Relaxed structures from a DFT study of a Si dangling bond (backed by three Si, a centre of the Pb family) near the interface of SiO2 on Si(110)

They can include metastable forms and reference structures, such as a clean host or a free molecule. Learned potentials proposed many of the starting structures, and made any amorphous part.

A periodic cell (H5O73Si152, net moment 1 μB), relaxed in HSE06:
230
Lattice="10.8886 0 0 0 11.5491 0 -0.1241 0.8352 31.0585" pbc="T T T"
Si 1.525 4.098 0.549
Si 1.53 0.322 0.634
Si 7.942 2.148 0.65
Si 7.957 6.091 0.644
Si 2.871 6.046 0.693
Si 1.448 7.903 0.684
Si 2.739 9.869 0.73
Si 2.925 2.217 0.784
Si 8.063 9.931 0.818
Si 6.623 0.216 0.862
Si 6.745 4.124 0.93
Si 6.68 8.038 0.87
Si 9.517 2.195 2.45
Si 0.028 4.118 2.44
Si 0.033 0.297 2.507
Si 9.521 6.042 2.455
Si 0.002 7.958 2.559
Si 9.553 9.911 2.622
Si 4.071 6.044 2.711
Si 3.999 9.885 2.717
Si 5.349 0.251 2.791
Si 4.06 2.207 2.806
Si 5.397 4.122 2.787
Si 5.383 7.994 2.79
Si 1.304 0.28 4.519
Si 8.188 2.197 4.453
Si 1.288 4.129 4.478
Si 8.191 6.041 4.458
Si 1.303 7.965 4.539
Si 6.828 0.27 4.591
Si 2.638 2.209 4.627
Si 6.839 4.122 4.603
Si 2.656 6.043 4.567
Si 6.836 7.971 4.605
Si 2.642 9.896 4.598
Si 8.19 9.9 4.558
Si 9.501 2.197 6.42
Si 10.851 4.126 6.427
Si 9.498 6.049 6.427
Si 5.429 0.277 6.485
Si 10.857 0.275 6.458
Si 4.063 2.204 6.496
Si 5.437 4.123 6.494
Si 4.064 6.042 6.463
Si 5.431 7.969 6.494
Si 10.857 7.967 6.474
Si 4.064 9.897 6.479
Si 9.512 9.896 6.492
Si 1.348 0.273 8.375
Si 6.778 0.274 8.405
Si 2.704 2.2 8.405
Si 8.138 2.199 8.352
Si 1.341 4.124 8.351
Si 6.781 4.123 8.412
Si 2.709 6.045 8.385
Si 8.135 6.051 8.356
Si 1.35 7.969 8.387
Si 6.775 7.972 8.421
Si 2.709 9.896 8.405
Si 8.135 9.896 8.399
Si 4.058 2.198 10.325
Si 9.508 2.196 10.269
Si -0.025 4.127 10.272
Si 5.419 4.123 10.327
Si 4.063 6.049 10.311
Si 9.506 6.053 10.271
Si -0.013 7.972 10.311
Si 5.422 7.974 10.348
Si 4.061 9.895 10.338
Si 9.513 9.893 10.305
Si -0.02 11.819 10.296
Si 5.418 11.821 10.322
Si 2.68 2.196 12.226
Si 8.144 2.193 12.19
Si 1.333 4.131 12.199
Si 6.791 4.125 12.232
Si 2.7 6.052 12.224
Si 8.148 6.053 12.196
Si 1.339 7.975 12.249
Si 8.161 9.894 12.229
Si 1.333 11.812 12.228
Si 6.793 11.809 12.227
Si 6.789 7.982 12.271
Si 2.701 9.898 12.265
Si 4.073 2.18 14.113
Si 9.525 2.19 14.087
Si -0.025 4.122 14.118
Si 5.412 4.112 14.14
Si 4.086 6.068 14.126
Si 9.504 6.059 14.11
Si 5.421 11.819 14.138
Si -0.017 7.974 14.182
Si 5.42 7.993 14.203
Si 4.041 9.901 14.214
Si 9.501 9.888 14.163
Si -0.021 11.812 14.154
Si 1.465 4.103 15.943
Si 8.213 2.197 16.014
Si 6.791 4.091 16.037
Si 2.718 6.065 16.021
Si 8.073 6.052 15.97
Si 8.079 9.903 16.043
Si 6.787 11.852 16.046
Si 2.775 2.161 16.052
Si 1.301 7.965 16.147
Si 1.328 11.846 16.09
Si 6.705 7.986 16.187
Si 2.67 9.896 16.163
Si 0.179 4.192 17.841
Si 9.503 5.935 17.787
Si 9.64 2.33 17.91
Si 9.418 9.965 17.945
Si 4.129 2.178 17.991
Si 5.466 4.103 17.989
Si 4.036 5.973 17.957
Si 10.674 7.961 17.991
Si -0.044 11.822 18.023
Si 5.46 11.791 17.988
Si 3.986 9.975 18.15
Si 5.277 7.935 18.155
O 8.605 2.76 19.121
O 8.592 5.508 19.1
H 3.226 2.192 19.179
O 0.997 4.336 19.279
O 3.109 5.907 19.31
O 8.541 10.102 19.339
O 6.425 11.695 19.317
O 6.38 4.121 19.368
O 0.86 11.615 19.382
O 3.126 10.299 19.531
O 6.072 7.668 19.591
Si 7.963 4.136 19.69
Si 1.904 5.32 20.198
Si 7.432 10.844 20.244
Si 0.285 7.919 20.273
Si 1.761 10.667 20.339
O 1.059 9.268 20.725
O 1.049 6.567 20.76
H 9.856 7.934 20.932
Si 6.106 8.182 21.117
O 6.669 9.696 21.086
O 8.296 4.132 21.244
O 8.079 11.886 21.294
O 2.48 4.505 21.455
O 1.931 11.458 21.727
O 4.63 8.227 21.792
O 6.978 7.206 22.091
O 4.93 3.956 22.346
O 3.063 2.093 22.358
Si 3.336 3.676 22.515
Si 8.717 4.596 22.71
Si 7.692 0.823 22.786
O 6.601 2.004 22.784
O 9.177 6.154 22.796
Si 2.058 0.97 22.935
O 9.944 3.707 23.238
Si 8.094 7.263 23.281
O 0.685 1.678 23.421
Si 6.069 3.406 23.368
Si 4.445 8.339 23.397
O 8.413 8.855 23.45
O 9.017 1.265 23.567
O 7.348 4.378 23.566
O 7.009 11.151 23.558
O 3.213 9.291 23.767
Si 10.192 2.283 23.966
O 2.928 4.038 24.049
O 4.1 6.871 24.001
O 5.824 8.91 24.04
Si 7.227 9.706 24.194
O 2.667 11.776 24.241
H 0.392 9.186 24.622
O 0.796 10.053 24.635
O 5.338 3.269 24.815
O 7.834 6.839 24.843
Si 2.391 10.267 24.761
Si 3.892 3.792 25.336
Si 3.598 6.694 25.534
O 10.111 2.533 25.573
O 1.996 6.951 25.647
O 7.597 9.93 25.748
O 10.285 7.152 25.935
O 9.069 4.878 26.132
O 3.997 5.228 26.082
Si 8.808 6.471 26.086
O 3.268 2.681 26.311
O 2.889 10.028 26.289
H 6.658 12.254 26.273
O 4.361 7.834 26.371
Si 9.468 3.439 26.749
Si 0.804 7.037 26.732
Si 6.777 10.888 26.781
O 5.328 10.25 26.993
Si 4.08 9.263 27.074
O 8.142 2.806 27.438
O 8.127 7.022 27.439
O 1.392 1.305 27.605
Si 2.662 2.288 27.742
O 0.882 5.772 27.702
O 1.014 8.312 27.686
O 10.494 3.592 27.993
O 7.507 10.887 28.22
O 9.888 12.028 28.381
O 2.187 3.64 28.497
O 9.701 9.431 28.525
Si 0.805 4.465 28.618
O 3.859 8.873 28.633
O 3.752 1.512 28.651
Si 7.468 3.355 28.805
O 7.379 4.95 28.755
Si 7.416 6.546 28.803
Si 0.564 12.118 28.775
O 5.949 2.838 28.883
O 5.907 7.128 28.881
Si 0.374 9.182 28.867
O 1.132 10.611 28.938
Si 8.944 10.812 28.898
Si 4.759 7.979 29.645
Si 4.812 2.083 29.725
O 8.318 2.91 30.122
O 8.294 6.992 30.102
O 0.698 1.321 30.203
O 0.57 4.853 30.169
O 0.499 8.509 30.326
O 3.775 6.979 30.454
O 8.828 10.887 30.5
O 5.508 0.913 30.591
O 4.028 3.084 30.725
O 5.511 8.985 30.656
H 3.562 10.699 30.652

A periodic cell (H5O73Si152, charge -1), relaxed in HSE06:
230
Lattice="10.8886 0 0 0 11.5491 0 -0.1241 0.8352 31.0585" pbc="T T T"
Si 1.537 4.093 0.565
Si 1.515 0.314 0.662
Si 7.86 2.271 0.664
Si 6.465 4.144 0.662
Si 2.887 6.04 0.7
Si 7.891 5.986 0.668
Si 1.454 7.89 0.716
Si 2.919 2.199 0.803
Si 2.732 9.864 0.755
Si 8.047 9.93 0.836
Si 6.647 0.253 0.861
Si 6.705 8.003 0.887
Si 9.49 2.208 2.42
Si 0.022 4.118 2.447
Si 9.504 6.035 2.433
Si 0.006 0.309 2.516
Si 10.875 7.947 2.571
Si 9.55 9.908 2.63
Si 5.472 4.121 2.732
Si 4.103 6.015 2.713
Si 4.01 9.885 2.729
Si 5.349 0.258 2.78
Si 4.089 2.235 2.809
Si 5.383 7.988 2.792
Si 8.194 2.205 4.446
Si 1.306 0.284 4.513
Si 1.294 4.128 4.475
Si 8.195 6.032 4.451
Si 1.307 7.962 4.537
Si 6.831 0.277 4.582
Si 2.648 2.211 4.617
Si 6.833 4.12 4.595
Si 2.664 6.043 4.554
Si 6.839 7.964 4.605
Si 2.64 9.897 4.6
Si 8.185 9.899 4.56
Si 9.504 2.197 6.413
Si 10.855 4.127 6.422
Si 9.5 6.05 6.42
Si 5.433 0.28 6.477
Si 10.861 0.278 6.455
Si 4.066 2.207 6.491
Si 5.444 4.124 6.49
Si 4.066 6.04 6.457
Si 5.432 7.968 6.492
Si 10.86 7.966 6.472
Si 4.068 9.899 6.477
Si 9.515 9.897 6.489
Si 8.142 2.202 8.346
Si 1.343 4.124 8.348
Si 1.352 0.273 8.373
Si 6.781 0.276 8.399
Si 2.708 2.201 8.401
Si 6.781 4.125 8.411
Si 2.713 6.046 8.38
Si 8.139 6.051 8.352
Si 1.353 7.97 8.384
Si 6.777 7.972 8.418
Si 2.714 9.897 8.403
Si 8.138 9.897 8.396
Si 4.061 2.199 10.322
Si 9.509 2.197 10.265
Si -0.022 4.128 10.269
Si 5.424 4.124 10.328
Si 4.065 6.049 10.308
Si 9.508 6.054 10.268
Si -0.01 7.973 10.308
Si 5.426 7.974 10.346
Si 4.064 9.896 10.337
Si 9.515 9.894 10.303
Si -0.017 11.82 10.293
Si 5.422 11.822 10.318
Si 2.683 2.197 12.224
Si 8.147 2.195 12.188
Si 1.335 4.132 12.197
Si 6.793 4.126 12.234
Si 2.703 6.053 12.221
Si 8.152 6.054 12.194
Si 1.341 7.977 12.248
Si 8.164 9.895 12.227
Si 1.335 11.814 12.225
Si 6.795 11.81 12.225
Si 6.791 7.983 12.27
Si 2.704 9.899 12.263
Si 4.074 2.182 14.113
Si 9.527 2.191 14.086
Si -0.021 4.124 14.117
Si 5.414 4.113 14.142
Si 4.087 6.07 14.125
Si 9.506 6.061 14.11
Si 5.424 11.821 14.137
Si -0.014 7.976 14.181
Si 5.424 7.994 14.204
Si 4.043 9.902 14.214
Si 9.503 9.889 14.163
Si -0.018 11.814 14.152
Si 1.467 4.105 15.944
Si 8.215 2.199 16.014
Si 6.793 4.093 16.038
Si 2.721 6.067 16.021
Si 8.076 6.054 15.972
Si 8.08 9.904 16.044
Si 6.788 11.853 16.046
Si 2.779 2.163 16.053
Si 1.303 7.967 16.147
Si 1.331 11.848 16.089
Si 6.706 7.987 16.19
Si 2.674 9.897 16.164
Si 0.181 4.195 17.842
Si 9.504 5.936 17.788
Si 9.641 2.333 17.909
Si 9.419 9.969 17.945
Si 4.132 2.179 17.991
Si 5.469 4.104 17.99
Si 4.038 5.974 17.957
Si 10.675 7.963 17.99
Si -0.042 11.825 18.018
Si 5.462 11.791 17.989
Si 5.28 7.936 18.16
Si 3.987 9.976 18.153
O 8.608 2.761 19.123
O 8.595 5.508 19.104
H 3.232 2.193 19.181
O 0.997 4.338 19.282
O 3.11 5.909 19.31
O 8.547 10.11 19.343
O 6.427 11.695 19.32
O 6.383 4.122 19.369
O 0.861 11.619 19.379
O 3.127 10.303 19.534
O 6.073 7.665 19.598
Si 7.965 4.137 19.693
Si 1.905 5.323 20.199
Si 7.435 10.846 20.248
Si 0.283 7.923 20.272
Si 1.76 10.671 20.339
O 1.056 9.273 20.72
O 1.05 6.572 20.757
H 9.854 7.935 20.931
Si 6.113 8.179 21.125
O 6.675 9.693 21.085
O 8.295 4.131 21.248
O 8.077 11.89 21.299
O 2.481 4.512 21.457
O 1.923 11.464 21.725
O 4.638 8.224 21.802
O 6.988 7.203 22.094
O 4.928 3.951 22.346
O 3.05 2.099 22.354
Si 3.332 3.679 22.52
Si 8.714 4.593 22.716
Si 7.689 0.82 22.795
O 6.598 2.002 22.794
O 9.18 6.149 22.796
Si 2.05 0.974 22.938
O 9.938 3.699 23.24
Si 8.103 7.26 23.292
O 0.678 1.677 23.428
Si 6.064 3.404 23.376
Si 4.456 8.338 23.409
O 8.424 8.852 23.444
O 9.014 1.26 23.576
O 7.342 4.378 23.567
O 7.006 11.142 23.554
O 3.234 9.304 23.77
Si 10.186 2.281 23.983
O 4.098 6.872 24.009
O 5.842 8.897 24.044
O 2.925 4.042 24.05
Si 7.241 9.7 24.199
O 2.67 11.78 24.235
O 0.806 10.057 24.615
H 0.385 9.207 24.737
O 5.328 3.27 24.818
Si 2.399 10.271 24.765
O 7.848 6.84 24.852
Si 3.882 3.791 25.345
Si 3.596 6.7 25.546
O 10.103 2.537 25.583
O 1.996 6.957 25.653
O 7.63 9.932 25.744
O 10.293 7.151 25.949
O 9.071 4.881 26.145
O 3.992 5.229 26.085
Si 8.81 6.475 26.113
H 6.725 0.711 26.287
O 3.249 2.673 26.301
O 2.888 10.035 26.291
O 4.359 7.846 26.372
Si 9.461 3.439 26.772
Si 0.81 7.031 26.751
Si 6.807 10.887 26.782
O 5.338 10.273 26.925
Si 4.096 9.284 27.07
O 8.144 2.79 27.452
O 8.134 7.049 27.454
O 1.382 1.292 27.61
Si 2.66 2.266 27.742
O 0.898 5.757 27.702
O 1.023 8.304 27.703
O 10.5 3.589 28.002
O 7.511 10.848 28.229
O 9.886 12.009 28.397
O 2.193 3.622 28.491
O 9.712 9.416 28.545
O 3.762 1.474 28.619
Si 0.816 4.454 28.629
O 7.349 4.955 28.635
O 3.894 8.929 28.631
O 5.924 2.825 28.846
Si 7.437 3.368 28.804
Si 7.395 6.543 28.807
O 5.895 7.159 28.845
Si 0.562 12.108 28.793
Si 0.384 9.171 28.892
O 1.138 10.602 28.948
Si 8.946 10.791 28.922
Si 4.762 7.996 29.647
Si 4.809 2.058 29.71
O 8.28 2.966 30.133
O 8.266 6.947 30.117
O 0.704 1.314 30.215
O 0.59 4.848 30.175
O 0.517 8.498 30.345
O 3.716 7.027 30.41
O 8.825 10.872 30.518
O 5.536 0.911 30.579
O 3.965 3.013 30.697
O 5.519 8.97 30.679
H 3.554 10.702 30.675

A periodic cell (H11O146Si304, charge +1), relaxed in HSE06:
461
Lattice="10.8886 11.5491 0 -10.8886 11.5491 0 -0.1241 0.8352 31.0585" pbc="T T T"
Si 1.52 4.098 0.547
Si 1.53 15.646 0.534
Si -2.925 6.08 0.645
Si -9.353 11.872 0.625
Si 1.509 11.869 0.631
Si -2.926 13.638 0.649
Si 7.935 13.718 0.644
Si -2.922 17.694 0.635
Si 2.868 6.044 0.692
Si 1.447 7.904 0.674
Si -8.154 9.864 0.726
Si 2.73 9.872 0.724
Si 2.869 17.599 0.685
Si 1.436 19.448 0.68
Si -2.822 9.912 0.811
Si 8.072 9.951 0.81
Si 6.624 11.777 0.85
Si -7.955 13.774 0.777
Si 2.915 13.752 0.785
Si -4.206 8.024 0.865
Si 6.662 8.078 0.866
Si -4.282 11.728 0.87
Si 6.675 15.685 0.863
Si -3.954 15.666 1.16
Si -1.379 2.201 2.447
Si 0.029 4.118 2.444
Si 0.04 15.668 2.437
Si 0.032 0.309 2.498
Si -1.368 6.041 2.456
Si 0.021 11.831 2.506
Si -1.367 13.753 2.49
Si -1.371 17.579 2.49
Si 0.003 7.953 2.553
Si -1.345 9.9 2.624
Si -0.008 19.518 2.554
Si -1.339 21.47 2.621
Si 4.062 6.066 2.711
Si -6.893 9.872 2.712
Si 3.994 9.894 2.71
Si 4.072 17.588 2.705
Si -5.501 7.988 2.788
Si 5.383 8.003 2.796
Si -5.539 11.79 2.807
Si 5.35 11.804 2.782
Si -6.838 13.732 2.809
Si 4.059 13.761 2.803
Si -5.527 15.671 2.82
Si 5.407 15.672 2.796
Si 1.286 4.128 4.48
Si -2.694 6.041 4.464
Si 1.3 7.965 4.535
Si -9.592 11.829 4.514
Si 1.297 11.832 4.52
Si -2.703 13.736 4.48
Si 8.191 13.747 4.458
Si 1.291 15.678 4.484
Si -2.702 17.602 4.484
Si 1.295 19.508 4.538
Si 2.654 6.041 4.575
Si -4.056 7.965 4.608
Si 6.835 7.984 4.611
Si -8.253 9.895 4.592
Si -2.699 9.89 4.563
Si 2.638 9.895 4.593
Si 8.191 9.911 4.559
Si -4.062 11.807 4.604
Si 6.823 11.825 4.588
Si -8.255 13.758 4.636
Si 2.638 13.756 4.624
Si -4.03 15.671 4.629
Si 6.841 15.672 4.607
Si 2.657 17.594 4.561
Si -1.387 2.196 6.423
Si -0.038 4.126 6.431
Si -1.389 6.049 6.431
Si -1.381 13.744 6.438
Si -0.036 15.675 6.431
Si -1.385 17.6 6.444
Si -0.03 0.277 6.46
Si 4.06 6.049 6.469
Si -5.461 7.967 6.497
Si -0.029 7.964 6.476
Si 5.427 7.974 6.5
Si -6.832 9.892 6.478
Si -1.376 9.892 6.496
Si 4.059 9.902 6.478
Si -5.465 11.82 6.494
Si -0.031 11.819 6.462
Si 5.427 11.828 6.484
Si -6.83 13.746 6.503
Si 4.06 13.754 6.496
Si -5.468 15.672 6.5
Si 5.435 15.672 6.493
Si 4.06 17.591 6.463
Si -0.031 19.521 6.478
Si -1.377 21.449 6.494
Si 1.34 4.124 8.355
Si -2.755 6.049 8.359
Si 2.706 6.046 8.391
Si -4.116 7.97 8.423
Si 1.349 7.971 8.389
Si 6.773 7.976 8.425
Si -8.181 9.896 8.409
Si -2.755 9.892 8.402
Si 2.709 9.896 8.408
Si 8.134 9.899 8.401
Si -9.542 11.821 8.378
Si -4.112 11.818 8.411
Si 1.349 11.822 8.38
Si 6.776 11.824 8.405
Si -8.188 13.749 8.412
Si -2.754 13.743 8.36
Si 2.704 13.749 8.407
Si 8.137 13.747 8.353
Si -4.105 15.672 8.411
Si 1.342 15.673 8.355
Si 6.779 15.672 8.411
Si -2.757 17.602 8.365
Si 2.707 17.595 8.386
Si 1.349 19.519 8.391
Si -1.383 2.196 10.271
Si -0.028 4.126 10.275
Si 4.062 6.05 10.314
Si -1.384 6.053 10.273
Si -5.468 7.973 10.35
Si -0.015 7.971 10.313
Si -6.829 9.894 10.341
Si -1.377 9.893 10.308
Si 4.06 9.897 10.34
Si -10.911 11.819 10.298
Si -5.472 11.819 10.327
Si -0.022 11.818 10.299
Si 5.417 11.821 10.324
Si -6.831 13.745 10.329
Si -1.382 13.744 10.275
Si 4.058 13.747 10.327
Si -5.473 15.671 10.326
Si -0.028 15.675 10.274
Si 5.418 15.672 10.327
Si -1.384 17.603 10.277
Si 4.062 17.597 10.312
Si -0.016 19.522 10.313
Si -1.378 21.443 10.307
Si 5.42 7.975 10.351
Si 1.332 4.13 12.201
Si -2.742 6.053 12.197
Si 2.698 6.051 12.226
Si -2.729 9.893 12.231
Si 8.159 9.895 12.231
Si -9.557 11.811 12.23
Si -4.097 11.808 12.231
Si 1.332 11.812 12.23
Si 6.791 11.81 12.229
Si -8.211 13.744 12.229
Si -2.747 13.742 12.194
Si 2.678 13.745 12.227
Si 8.142 13.743 12.191
Si -4.098 15.674 12.232
Si 1.332 15.679 12.2
Si 6.79 15.674 12.232
Si -2.743 17.603 12.199
Si 2.698 17.6 12.223
Si -4.1 7.981 12.271
Si 1.338 7.975 12.251
Si 6.788 7.983 12.272
Si -8.19 9.896 12.266
Si 2.699 9.897 12.266
Si 1.337 19.523 12.251
Si -1.364 2.19 14.087
Si -0.026 4.123 14.119
Si -1.386 6.058 14.111
Si 4.084 6.067 14.127
Si -5.47 11.818 14.14
Si 5.42 11.819 14.14
Si -6.817 13.729 14.115
Si -1.364 13.739 14.089
Si 4.072 13.73 14.114
Si -5.479 15.66 14.14
Si -0.027 15.672 14.117
Si 5.41 15.661 14.14
Si -1.386 17.608 14.112
Si 4.084 17.616 14.125
Si -5.47 7.992 14.202
Si -0.018 7.973 14.183
Si 5.418 7.992 14.203
Si -6.849 9.899 14.214
Si -1.387 9.887 14.164
Si 4.04 9.9 14.214
Si -0.022 11.812 14.156
Si -0.02 19.523 14.183
Si -1.388 21.436 14.164
Si -0.023 23.362 14.155
Si 1.464 4.104 15.944
Si 1.464 15.653 15.941
Si -2.816 6.05 15.972
Si 2.717 6.064 16.023
Si -2.812 9.901 16.041
Si 8.075 9.901 16.043
Si -4.101 11.85 16.045
Si 6.787 11.851 16.046
Si -2.678 13.746 16.015
Si 8.212 13.746 16.014
Si -4.099 15.639 16.037
Si 6.79 15.639 16.037
Si -2.817 17.6 15.972
Si 2.716 17.614 16.019
Si 1.3 7.963 16.148
Si -9.561 11.846 16.091
Si 1.329 11.846 16.09
Si -8.116 13.711 16.054
Si 2.774 13.712 16.052
Si 1.299 19.513 16.148
Si -4.184 7.983 16.185
Si 6.703 7.984 16.187
Si -8.222 9.895 16.161
Si 2.668 9.895 16.162
Si 0.178 4.192 17.844
Si -1.385 5.934 17.789
Si 0.176 15.741 17.839
Si -1.386 17.484 17.788
Si -1.249 2.329 17.911
Si -1.471 9.964 17.943
Si -1.249 13.878 17.911
Si -1.474 21.513 17.945
Si 4.035 5.971 17.959
Si -0.215 7.96 17.992
Si -5.431 11.79 17.986
Si -0.046 11.821 18.022
Si 5.458 11.79 17.987
Si -6.761 13.726 17.992
Si 4.127 13.726 17.991
Si -5.424 15.65 17.991
Si 5.463 15.651 17.989
Si 4.035 17.522 17.955
Si -0.216 19.51 17.992
Si -0.047 23.37 18.023
Si -6.904 9.974 18.147
Si 3.985 9.974 18.148
Si -5.614 7.934 18.151
Si 5.274 7.934 18.155
O -2.298 5.506 19.1
O -2.283 14.308 19.122
O 8.601 14.307 19.118
O -2.297 17.056 19.1
H -7.664 13.736 19.179
H 3.223 13.737 19.177
O 0.998 4.335 19.281
O 3.109 5.906 19.313
O -2.349 10.1 19.336
O 8.537 10.101 19.339
O -4.464 11.695 19.314
O 6.423 11.695 19.317
O 0.996 15.885 19.275
O 3.105 17.46 19.306
O -10.032 11.611 19.381
O 0.858 11.613 19.382
O -4.508 15.669 19.368
O 6.378 15.67 19.367
O -7.764 10.297 19.528
O 3.125 10.298 19.529
O -4.816 7.67 19.585
O 6.071 7.669 19.59
Si -2.928 4.134 19.689
Si -2.925 15.684 19.69
Si 1.903 5.321 20.201
Si -3.457 10.843 20.24
Si 7.429 10.844 20.244
Si 1.903 16.869 20.194
Si 0.284 7.921 20.275
Si -9.128 10.665 20.338
Si 1.761 10.666 20.338
Si 0.285 19.468 20.275
O 1.059 9.269 20.727
O 1.06 20.816 20.727
O 1.047 6.568 20.76
O 1.046 18.114 20.76
H -1.035 7.938 20.933
H -1.033 19.485 20.934
Si -4.782 8.183 21.111
Si 6.104 8.183 21.116
O -4.22 9.696 21.084
O 6.667 9.696 21.088
O -2.593 4.128 21.243
O -2.59 15.681 21.244
O -2.808 11.886 21.289
O 8.077 11.885 21.294
O 2.48 16.051 21.448
O 2.478 4.51 21.461
O -8.957 11.457 21.724
O 1.934 11.458 21.725
O -6.259 8.227 21.786
O 4.627 8.225 21.791
O -3.913 7.205 22.086
O -3.915 18.755 22.092
O -5.959 15.509 22.349
O 4.932 15.509 22.342
O -7.825 13.644 22.354
O 3.069 13.643 22.361
Si -7.553 15.226 22.516
Si 3.338 15.227 22.51
Si -2.171 4.596 22.706
Si -2.17 16.145 22.709
O -1.712 6.154 22.791
Si -3.196 12.373 22.779
Si 7.69 12.374 22.785
O -4.286 13.555 22.778
O 6.599 13.554 22.784
O -1.713 17.705 22.799
Si -8.831 12.521 22.93
Si 2.062 12.519 22.933
O -0.943 3.71 23.237
O -0.942 15.259 23.242
Si -2.795 7.263 23.274
Si -2.798 18.813 23.28
O 0.686 1.679 23.418
Si -6.443 8.342 23.389
Si 4.441 8.338 23.395
O -2.475 8.854 23.445
O 0.69 13.227 23.421
Si -4.817 14.954 23.365
Si 6.07 14.957 23.365
O -2.481 20.404 23.455
O -3.539 4.378 23.565
O -3.878 11.154 23.556
O 7.007 11.155 23.562
O -1.871 12.815 23.561
O 9.015 12.816 23.566
O -3.539 15.927 23.567
O -7.677 9.291 23.76
O 3.203 9.282 23.766
Si -0.696 2.284 23.962
O 4.103 6.868 24.003
O -5.066 8.915 24.035
O 5.815 8.915 24.042
Si -0.694 13.83 23.96
O 2.928 15.596 24.042
O 4.103 18.423 23.997
O 2.931 4.031 24.054
Si -3.66 9.706 24.187
Si 7.22 9.708 24.195
O -8.221 11.78 24.239
O 2.669 11.773 24.241
H 0.403 20.731 24.536
H 0.39 9.188 24.572
O 0.792 10.053 24.647
O 0.794 21.599 24.631
O -3.058 6.839 24.837
Si -8.499 10.268 24.751
Si 2.388 10.265 24.758
O -5.545 14.815 24.816
O 5.336 14.824 24.813
O -3.057 18.388 24.845
Si -6.989 15.337 25.336
Si 3.891 15.348 25.328
Si 3.599 6.688 25.533
Si 3.601 18.248 25.528
O -0.776 2.534 25.57
O 1.997 6.94 25.647
O -0.778 14.072 25.571
O 1.998 18.51 25.64
O -3.29 9.93 25.743
O 7.583 9.929 25.753
O -0.604 7.145 25.928
O -0.603 18.7 25.941
O -1.829 4.878 26.134
O 4.004 5.223 26.084
Si -2.085 6.471 26.078
O -1.814 16.423 26.125
O 3.993 16.781 26.08
Si -2.077 18.014 26.077
O -8.005 10.032 26.282
O 2.892 10.03 26.287
H 6.622 12.248 26.274
H -4.213 12.261 26.269
O -7.605 14.23 26.323
O 3.26 14.234 26.299
O -6.527 7.839 26.37
O 4.357 7.826 26.381
Si -1.424 3.438 26.743
Si 0.802 7.036 26.726
Si -1.41 14.987 26.741
Si 0.81 18.587 26.727
Si -4.109 10.891 26.77
Si 6.763 10.885 26.785
O 5.327 10.23 27.032
O -5.565 10.267 26.976
Si -6.808 9.274 27.06
Si 4.07 9.256 27.078
O -2.761 7.032 27.432
O 8.141 14.347 27.433
O -2.744 14.375 27.443
O -2.762 18.539 27.443
O -9.492 12.855 27.602
O 1.39 12.851 27.6
O 0.878 5.781 27.712
O 1.01 8.316 27.674
Si -8.229 13.843 27.744
Si 2.664 13.829 27.728
O 0.896 17.315 27.69
O 1.016 19.854 27.693
O -0.398 3.593 27.99
O -0.391 15.14 27.991
O -3.388 10.885 28.216
O 7.507 10.901 28.218
O -1.006 12.027 28.373
O 9.892 12.033 28.377
O 2.182 3.644 28.503
O -1.193 9.427 28.53
O 2.192 15.177 28.499
O -1.191 20.982 28.518
Si 0.797 4.468 28.616
O -7.022 8.894 28.624
O 3.832 8.857 28.638
O 3.761 13.043 28.623
Si 0.815 16.011 28.607
O -3.505 4.953 28.732
O -7.15 13.071 28.676
Si -3.474 6.549 28.789
Si -10.321 12.119 28.77
Si 0.559 12.117 28.768
Si -3.418 14.902 28.809
Si 7.464 14.907 28.793
O -3.553 16.496 28.829
Si -3.479 18.092 28.802
O -4.984 7.131 28.876
Si 0.371 9.18 28.859
O 1.126 10.61 28.941
Si -1.949 10.81 28.889
Si 8.946 10.818 28.888
O -4.923 14.357 28.901
O 5.944 14.393 28.886
O -4.976 18.69 28.897
Si 0.37 20.732 28.863
O 1.13 22.159 28.941
Si -6.132 7.989 29.631
Si 4.751 7.986 29.646
Si -6.079 13.629 29.736
Si 4.81 13.611 29.707
O -2.601 6.985 30.098
O -2.559 14.467 30.132
O 8.312 14.472 30.117
O -2.593 18.536 30.105
O 0.565 4.849 30.172
O -10.185 12.874 30.198
O 0.685 12.87 30.199
O 0.573 16.402 30.159
O 0.504 8.5 30.317
O 0.483 20.059 30.326
O 3.753 18.551 30.436
O 3.805 6.964 30.477
O -2.065 10.899 30.494
O 8.835 10.887 30.494
H -7.337 10.68 30.645
H 3.549 10.719 30.642
O -5.4 12.449 30.607
O 5.522 12.448 30.573
O -5.377 8.982 30.656
O 5.5 9.004 30.652
O 4.001 14.581 30.718
O -6.822 14.661 30.744
H 5.589 16.574 30.794
